Relaxed structures: RhPdO2

One point defect at a time was put into RhPdO2: O vacancy; Rh vacancy; Rh-on-Pd antisite. The perfect cell has 28 atoms. Its lattice was held, and the atoms relaxed.

A neutral O vacancy in RhPdO2 (R-3m), 28-atom cell, relaxed in r2SCAN:
{"group": "R3", "cell": {"a": 8.032, "c": 18.094}, "sites": [["O", "3a", 0, 0, 0.8935], ["O", "9b", 0.0431, 0.8055, 0.5553], ["O", "9b", 0.0502, 0.8116, 0.7771], ["O", "9b", 0.1394, 0.4277, 0.1098], ["O", "9b", 0.145, 0.4306, 0.8881], ["Pd", "3a", 0, 0, 0.0134], ["Pd", "9b", 0.0449, 0.809, 0.6665], ["Pd", "9b", 0.1428, 0.4316, 0.9998], ["Rh", "3a", 0, 0, 0.4991], ["Rh", "9b", 0.046, 0.8196, 0.164], ["Rh", "9b", 0.1457, 0.4296, 0.5006]]}

A neutral O vacancy in RhPdO2 (R-3m), 28-atom cell, relaxed in PBEsol:
{"group": "R3", "cell": {"a": 7.983, "c": 17.967}, "sites": [["O", "3a", 0, 0, 0.1061], ["O", "9b", 0.0451, 0.2393, 0.5569], ["O", "9b", 0.048, 0.2364, 0.7785], ["O", "9b", 0.139, 0.71, 0.1113], ["O", "9b", 0.1446, 0.7172, 0.8896], ["Pd", "3a", 0, 0, 0.9867], ["Pd", "9b", 0.045, 0.2355, 0.6669], ["Pd", "9b", 0.1421, 0.7119, 0.0001], ["Rh", "3a", 0, 0, 0.5009], ["Rh", "9b", 0.0495, 0.237, 0.166], ["Rh", "9b", 0.1538, 0.7127, 0.5029]]}

A neutral Rh vacancy in RhPdO2 (R-3m), 28-atom cell, relaxed in r2SCAN:
{"group": "R-3", "cell": {"a": 8.032, "c": 18.094}, "sites": [["O", "6c", 0, 0, 0.3886], ["O", "18f", 0.0487, 0.8077, 0.2761], ["O", "18f", 0.0517, 0.7965, 0.0575], ["Pd", "3b", 0, 0, 0.5], ["Pd", "18f", 0.0512, 0.7972, 0.1652], ["Rh", "18f", 0.0515, 0.8082, 0.6674]]}

A neutral Rh vacancy in RhPdO2 (R-3m), 28-atom cell, relaxed in PBEsol:
{"group": "R-3", "cell": {"a": 7.983, "c": 17.967}, "sites": [["O", "6c", 0, 0, 0.1113], ["O", "18f", 0.0489, 0.2408, 0.776], ["O", "18f", 0.0517, 0.2555, 0.5576], ["Pd", "3a", 0, 0, 0], ["Pd", "18f", 0.0511, 0.2526, 0.6653], ["Rh", "18f", 0.0515, 0.2432, 0.1674]]}

A neutral Rh-on-Pd antisite in RhPdO2 (R-3m), 28-atom cell, relaxed in r2SCAN:
{"group": "R-3", "cell": {"a": 8.032, "c": 18.094}, "sites": [["O", "6c", 0, 0, 0.1104], ["O", "18f", 0.0487, 0.8079, 0.7767], ["O", "18f", 0.0493, 0.8096, 0.5562], ["Pd", "18f", 0.0518, 0.8058, 0.6665], ["Rh", "3a", 0, 0, 0], ["Rh", "3b", 0, 0, 0.5], ["Rh", "18f", 0.0475, 0.8102, 0.1673]]}

A neutral Rh-on-Pd antisite in RhPdO2 (R-3m), 28-atom cell, relaxed in PBEsol:
{"group": "R-3", "cell": {"a": 7.983, "c": 17.967}, "sites": [["O", "6c", 0, 0, 0.1097], ["O", "18f", 0.0487, 0.2405, 0.7767], ["O", "18f", 0.049, 0.2395, 0.5563], ["Pd", "18f", 0.0513, 0.2446, 0.6665], ["Rh", "3a", 0, 0, 0], ["Rh", "3b", 0, 0, 0.5], ["Rh", "18f", 0.0476, 0.2372, 0.1671]]}
